Relaxed structures from a DFT study of SiClF2 adsorbed on Co/Si-terminated CoSi2(110)

They can include metastable forms and reference structures, such as a clean host or a free molecule. Learned potentials proposed many of the starting structures, and made any amorphous part.

A slab (ClCo30F2Si61), relaxed in rev-vdW-DF2 with the first 54 atoms held:
94
Lattice="11.3475 0 0 -3.7825 10.6985 0 0 0 25" pbc="T T F"
Co 0 0 6
Si 6.935 0.446 6
Si 9.456 1.337 6
Co 5.043 1.783 6
Si 0.63 2.229 6
Si 3.152 3.12 6
Co -1.261 3.566 6
Si 5.674 4.012 6
Si 8.195 4.904 6
Co 3.783 5.349 6
Si -0.63 5.795 6
Si 1.891 6.687 6
Co -2.522 7.132 6
Si 4.413 7.578 6
Si 6.935 8.47 6
Co 2.522 8.915 6
Si -1.891 9.361 6
Si 0.63 10.253 6
Si 1.261 0.446 7.891
Co 8.195 0.892 7.891
Si 3.783 1.337 7.891
Si 6.304 2.229 7.891
Co 1.891 2.675 7.891
Si 8.826 3.12 7.891
Si 0 4.012 7.891
Co 6.935 4.458 7.891
Si 2.522 4.904 7.891
Si 5.043 5.795 7.891
Co 0.63 6.241 7.891
Si 7.565 6.687 7.891
Si -1.261 7.578 7.891
Co 5.674 8.024 7.891
Si 1.261 8.47 7.891
Si 3.782 9.361 7.891
Co -0.63 9.807 7.891
Si 6.304 10.253 7.891
Co 0 0 9.783
Si 6.935 0.446 9.783
Si 9.456 1.337 9.783
Co 5.043 1.783 9.783
Si 0.63 2.229 9.783
Si 3.152 3.12 9.783
Co -1.261 3.566 9.783
Si 5.674 4.012 9.783
Si 8.195 4.904 9.783
Co 3.783 5.349 9.783
Si -0.63 5.795 9.783
Si 1.891 6.687 9.783
Co -2.522 7.132 9.783
Si 4.413 7.578 9.783
Si 6.935 8.47 9.783
Co 2.522 8.915 9.783
Si -1.891 9.361 9.783
Si 0.63 10.253 9.783
Co 1.887 2.686 11.607
Co 0.634 6.238 11.607
Co -0.616 9.803 11.607
Si 1.275 0.452 11.672
Si 3.769 1.339 11.69
Si 6.277 2.227 11.704
Si 8.824 3.124 11.671
Si -0.004 4.017 11.699
Co 6.927 4.456 11.698
Si 2.524 4.909 11.711
Si 5.019 5.794 11.707
Si 7.569 6.705 11.677
Si -1.258 7.574 11.687
Co 5.662 8.017 11.656
Si 1.265 8.458 11.696
Si 3.766 9.343 11.699
Si 6.321 10.232 11.675
Co 8.192 0.888 11.759
Co 0.048 0.002 13.523
Si 6.783 0.392 13.472
Si 9.598 1.376 13.469
Si 5.579 3.988 13.499
Si 8.284 4.943 13.462
Co -2.507 7.143 13.547
Si 4.392 7.573 13.524
Si 6.969 8.484 13.516
Si -1.831 9.371 13.538
Co 4.981 1.776 13.566
Si 0.69 2.256 13.578
Si 3.06 3.106 13.581
Co 10.079 3.581 13.6
Co 3.747 5.355 13.587
Si -0.57 5.821 13.577
Si 1.796 6.648 13.579
Co 2.495 8.877 13.573
Si 0.557 10.214 13.576
Si 9.653 3.282 15.757
Cl 8.783 1.324 16.134
F 8.585 4.228 16.511
F -0.444 3.257 16.766

A slab (ClCo30F2Si61), relaxed in rev-vdW-DF2 with the first 54 atoms held:
94
Lattice="11.3475 0 0 -3.7825 10.6985 0 0 0 25" pbc="T T F"
Co 0 0 6
Si 6.935 0.446 6
Si 9.456 1.337 6
Co 5.043 1.783 6
Si 0.63 2.229 6
Si 3.152 3.12 6
Co -1.261 3.566 6
Si 5.674 4.012 6
Si 8.195 4.904 6
Co 3.783 5.349 6
Si -0.63 5.795 6
Si 1.891 6.687 6
Co -2.522 7.132 6
Si 4.413 7.578 6
Si 6.935 8.47 6
Co 2.522 8.915 6
Si -1.891 9.361 6
Si 0.63 10.253 6
Si 1.261 0.446 7.891
Co 8.195 0.892 7.891
Si 3.783 1.337 7.891
Si 6.304 2.229 7.891
Co 1.891 2.675 7.891
Si 8.826 3.12 7.891
Si 0 4.012 7.891
Co 6.935 4.458 7.891
Si 2.522 4.904 7.891
Si 5.043 5.795 7.891
Co 0.63 6.241 7.891
Si 7.565 6.687 7.891
Si -1.261 7.578 7.891
Co 5.674 8.024 7.891
Si 1.261 8.47 7.891
Si 3.782 9.361 7.891
Co -0.63 9.807 7.891
Si 6.304 10.253 7.891
Co 0 0 9.783
Si 6.935 0.446 9.783
Si 9.456 1.337 9.783
Co 5.043 1.783 9.783
Si 0.63 2.229 9.783
Si 3.152 3.12 9.783
Co -1.261 3.566 9.783
Si 5.674 4.012 9.783
Si 8.195 4.904 9.783
Co 3.783 5.349 9.783
Si -0.63 5.795 9.783
Si 1.891 6.687 9.783
Co -2.522 7.132 9.783
Si 4.413 7.578 9.783
Si 6.935 8.47 9.783
Co 2.522 8.915 9.783
Si -1.891 9.361 9.783
Si 0.63 10.253 9.783
Co 1.884 2.674 11.592
Co 6.939 4.458 11.62
Co 0.648 6.237 11.614
Co -0.629 9.815 11.621
Si 1.256 0.449 11.702
Co 8.186 0.894 11.708
Si 3.791 1.337 11.698
Si 6.283 2.227 11.693
Si 8.84 3.139 11.701
Si -0.001 4.015 11.701
Si 2.555 4.915 11.736
Si 5.009 5.775 11.727
Si 7.59 6.679 11.701
Si -1.25 7.578 11.694
Co 5.668 8.006 11.692
Si 1.262 8.469 11.686
Si 3.77 9.353 11.686
Si 6.31 10.245 11.691
Si 6.808 0.442 13.505
Si 9.547 1.371 13.486
Si 3.04 3.056 13.494
Si 5.754 4.017 13.484
Si 4.337 7.546 13.516
Si 7.012 8.491 13.501
Co 2.494 8.914 13.543
Co 0.025 0.006 13.561
Si 0.684 2.268 13.596
Co -1.249 3.595 13.568
Si 8.184 4.9 13.563
Si -0.544 5.829 13.57
Si 1.844 6.66 13.576
Co -2.488 7.12 13.564
Si -1.825 9.369 13.57
Si 0.579 10.274 13.572
Co 4.994 1.864 13.663
Co 3.803 5.272 13.687
Si 4.744 2.479 15.797
Cl 3.98 4.601 16.021
F 3.67 1.725 16.724
F 6.041 2.58 16.742

A slab (ClCo30F2Si61), relaxed in rev-vdW-DF2 with the first 54 atoms held:
94
Lattice="11.3475 0 0 -3.7825 10.6985 0 0 0 25" pbc="T T F"
Co 0 0 6
Si 6.935 0.446 6
Si 9.456 1.337 6
Co 5.043 1.783 6
Si 0.63 2.229 6
Si 3.152 3.12 6
Co -1.261 3.566 6
Si 5.674 4.012 6
Si 8.195 4.904 6
Co 3.783 5.349 6
Si -0.63 5.795 6
Si 1.891 6.687 6
Co -2.522 7.132 6
Si 4.413 7.578 6
Si 6.935 8.47 6
Co 2.522 8.915 6
Si -1.891 9.361 6
Si 0.63 10.253 6
Si 1.261 0.446 7.891
Co 8.195 0.892 7.891
Si 3.783 1.337 7.891
Si 6.304 2.229 7.891
Co 1.891 2.675 7.891
Si 8.826 3.12 7.891
Si 0 4.012 7.891
Co 6.935 4.458 7.891
Si 2.522 4.904 7.891
Si 5.043 5.795 7.891
Co 0.63 6.241 7.891
Si 7.565 6.687 7.891
Si -1.261 7.578 7.891
Co 5.674 8.024 7.891
Si 1.261 8.47 7.891
Si 3.782 9.361 7.891
Co -0.63 9.807 7.891
Si 6.304 10.253 7.891
Co 0 0 9.783
Si 6.935 0.446 9.783
Si 9.456 1.337 9.783
Co 5.043 1.783 9.783
Si 0.63 2.229 9.783
Si 3.152 3.12 9.783
Co -1.261 3.566 9.783
Si 5.674 4.012 9.783
Si 8.195 4.904 9.783
Co 3.783 5.349 9.783
Si -0.63 5.795 9.783
Si 1.891 6.687 9.783
Co -2.522 7.132 9.783
Si 4.413 7.578 9.783
Si 6.935 8.47 9.783
Co 2.522 8.915 9.783
Si -1.891 9.361 9.783
Si 0.63 10.253 9.783
Co 1.893 2.669 11.606
Co 0.643 6.242 11.608
Co -0.629 9.813 11.608
Si 1.26 0.446 11.698
Si 3.781 1.337 11.707
Si 6.278 2.237 11.701
Si 8.825 3.146 11.673
Si 0.012 4.014 11.672
Co 6.92 4.459 11.657
Si 2.527 4.893 11.699
Si 5.021 5.782 11.705
Si 7.58 6.675 11.678
Si -1.257 7.581 11.685
Co 5.665 8.02 11.7
Si 1.252 8.471 11.691
Si 3.76 9.351 11.704
Si 6.306 10.246 11.671
Co 8.192 0.894 11.756
Si 6.782 0.4 13.468
Si 9.591 1.393 13.468
Co -1.227 3.59 13.523
Si 5.653 4.002 13.524
Si 8.235 4.91 13.515
Si -0.578 5.823 13.54
Co -2.498 7.134 13.545
Si 4.32 7.542 13.503
Si 7.03 8.491 13.464
Co 4.995 1.792 13.58
Si 0.695 2.25 13.581
Si 3.05 3.092 13.581
Co 3.759 5.319 13.579
Si 1.828 6.644 13.564
Co 2.471 8.892 13.567
Si -1.833 9.382 13.571
Si 0.539 10.225 13.59
Co -3.777 10.683 13.599
Si 7.055 10.653 15.758
Cl 8.928 0.926 16.135
F 6.827 9.248 16.517
F 0.446 0.768 16.762

A slab (ClCo30F2Si61), relaxed in rev-vdW-DF2 with the first 54 atoms held:
94
Lattice="11.3475 0 0 -3.7825 10.6985 0 0 0 25" pbc="T T F"
Co 0 0 6
Si 6.935 0.446 6
Si 9.456 1.337 6
Co 5.043 1.783 6
Si 0.63 2.229 6
Si 3.152 3.12 6
Co -1.261 3.566 6
Si 5.674 4.012 6
Si 8.195 4.904 6
Co 3.783 5.349 6
Si -0.63 5.795 6
Si 1.891 6.687 6
Co -2.522 7.132 6
Si 4.413 7.578 6
Si 6.935 8.47 6
Co 2.522 8.915 6
Si -1.891 9.361 6
Si 0.63 10.253 6
Si 1.261 0.446 7.891
Co 8.195 0.892 7.891
Si 3.783 1.337 7.891
Si 6.304 2.229 7.891
Co 1.891 2.675 7.891
Si 8.826 3.12 7.891
Si 0 4.012 7.891
Co 6.935 4.458 7.891
Si 2.522 4.904 7.891
Si 5.043 5.795 7.891
Co 0.63 6.241 7.891
Si 7.565 6.687 7.891
Si -1.261 7.578 7.891
Co 5.674 8.024 7.891
Si 1.261 8.47 7.891
Si 3.782 9.361 7.891
Co -0.63 9.807 7.891
Si 6.304 10.253 7.891
Co 0 0 9.783
Si 6.935 0.446 9.783
Si 9.456 1.337 9.783
Co 5.043 1.783 9.783
Si 0.63 2.229 9.783
Si 3.152 3.12 9.783
Co -1.261 3.566 9.783
Si 5.674 4.012 9.783
Si 8.195 4.904 9.783
Co 3.783 5.349 9.783
Si -0.63 5.795 9.783
Si 1.891 6.687 9.783
Co -2.522 7.132 9.783
Si 4.413 7.578 9.783
Si 6.935 8.47 9.783
Co 2.522 8.915 9.783
Si -1.891 9.361 9.783
Si 0.63 10.253 9.783
Co 8.2 0.879 11.607
Co 6.92 4.462 11.607
Co 5.67 8.027 11.607
Si 1.262 0.442 11.672
Si 3.809 1.339 11.704
Si 6.318 2.227 11.689
Si 8.812 3.114 11.672
Si -0.017 4.032 11.675
Si 2.538 4.921 11.699
Si 5.039 5.806 11.697
Co 0.641 6.247 11.655
Si 7.562 6.691 11.687
Si -1.265 7.56 11.678
Si 1.285 8.471 11.707
Si 3.78 9.356 11.711
Co -0.623 9.809 11.697
Si 6.308 10.248 11.699
Co 1.894 2.678 11.759
Si 0.49 2.188 13.471
Si 3.303 3.175 13.472
Co 10.04 3.563 13.524
Si 8.136 4.894 13.539
Si -0.665 5.781 13.517
Si 1.911 6.691 13.525
Co 8.811 7.122 13.547
Si -1.978 9.324 13.465
Si 0.725 10.276 13.5
Si 7.027 0.46 13.581
Si 9.396 1.31 13.576
Co 5.106 1.789 13.565
Si 5.746 4.051 13.576
Co 3.809 5.388 13.573
Si 4.509 7.617 13.579
Si 6.874 8.443 13.577
Co 2.557 8.909 13.587
Co 7.569 10.682 13.599
Si 0.404 0.281 15.763
Cl 1.311 2.216 16.15
F -2.349 10.007 16.535
F 10.482 0.336 16.748

A slab (ClCo30F2Si61), relaxed in rev-vdW-DF2 with the first 54 atoms held:
94
Lattice="11.3475 0 0 -3.7825 10.6985 0 0 0 25" pbc="T T F"
Co 0 0 6
Si 6.935 0.446 6
Si 9.456 1.337 6
Co 5.043 1.783 6
Si 0.63 2.229 6
Si 3.152 3.12 6
Co -1.261 3.566 6
Si 5.674 4.012 6
Si 8.195 4.904 6
Co 3.783 5.349 6
Si -0.63 5.795 6
Si 1.891 6.687 6
Co -2.522 7.132 6
Si 4.413 7.578 6
Si 6.935 8.47 6
Co 2.522 8.915 6
Si -1.891 9.361 6
Si 0.63 10.253 6
Si 1.261 0.446 7.891
Co 8.195 0.892 7.891
Si 3.783 1.337 7.891
Si 6.304 2.229 7.891
Co 1.891 2.675 7.891
Si 8.826 3.12 7.891
Si 0 4.012 7.891
Co 6.935 4.458 7.891
Si 2.522 4.904 7.891
Si 5.043 5.795 7.891
Co 0.63 6.241 7.891
Si 7.565 6.687 7.891
Si -1.261 7.578 7.891
Co 5.674 8.024 7.891
Si 1.261 8.47 7.891
Si 3.782 9.361 7.891
Co -0.63 9.807 7.891
Si 6.304 10.253 7.891
Co 0 0 9.783
Si 6.935 0.446 9.783
Si 9.456 1.337 9.783
Co 5.043 1.783 9.783
Si 0.63 2.229 9.783
Si 3.152 3.12 9.783
Co -1.261 3.566 9.783
Si 5.674 4.012 9.783
Si 8.195 4.904 9.783
Co 3.783 5.349 9.783
Si -0.63 5.795 9.783
Si 1.891 6.687 9.783
Co -2.522 7.132 9.783
Si 4.413 7.578 9.783
Si 6.935 8.47 9.783
Co 2.522 8.915 9.783
Si -1.891 9.361 9.783
Si 0.63 10.253 9.783
Co 8.197 0.885 11.606
Co 6.947 4.458 11.608
Co 5.676 8.029 11.608
Si 1.235 0.454 11.702
Si 3.782 1.362 11.674
Si 6.316 2.23 11.673
Co 1.877 2.676 11.656
Si 8.832 3.11 11.699
Si -0.022 3.998 11.705
Si 2.537 4.891 11.678
Si 5.048 5.797 11.685
Co 0.622 6.236 11.7
Si 7.556 6.687 11.691
Si -1.283 7.567 11.704
Si 1.263 8.463 11.671
Si 3.783 9.361 11.698
Si 6.303 10.252 11.707
Co -0.633 9.808 11.756
Co 5.077 1.806 13.524
Si 0.612 2.218 13.525
Si 3.191 3.126 13.515
Si 5.727 4.039 13.54
Co 3.807 5.35 13.545
Si -0.723 5.758 13.503
Si 1.987 6.708 13.464
Si -2.043 9.315 13.468
Si 0.765 10.306 13.47
Co 11.3 0.009 13.58
Si 6.999 0.466 13.581
Si 9.354 1.308 13.581
Co 10.064 3.534 13.58
Si 8.132 4.86 13.564
Co 8.775 7.108 13.567
Si 4.472 7.598 13.57
Si 6.844 8.442 13.59
Co 2.529 8.899 13.598
Si 2.019 8.867 15.758
Cl 0.106 9.827 16.139
F 1.802 7.46 16.517
F 2.975 9.685 16.759
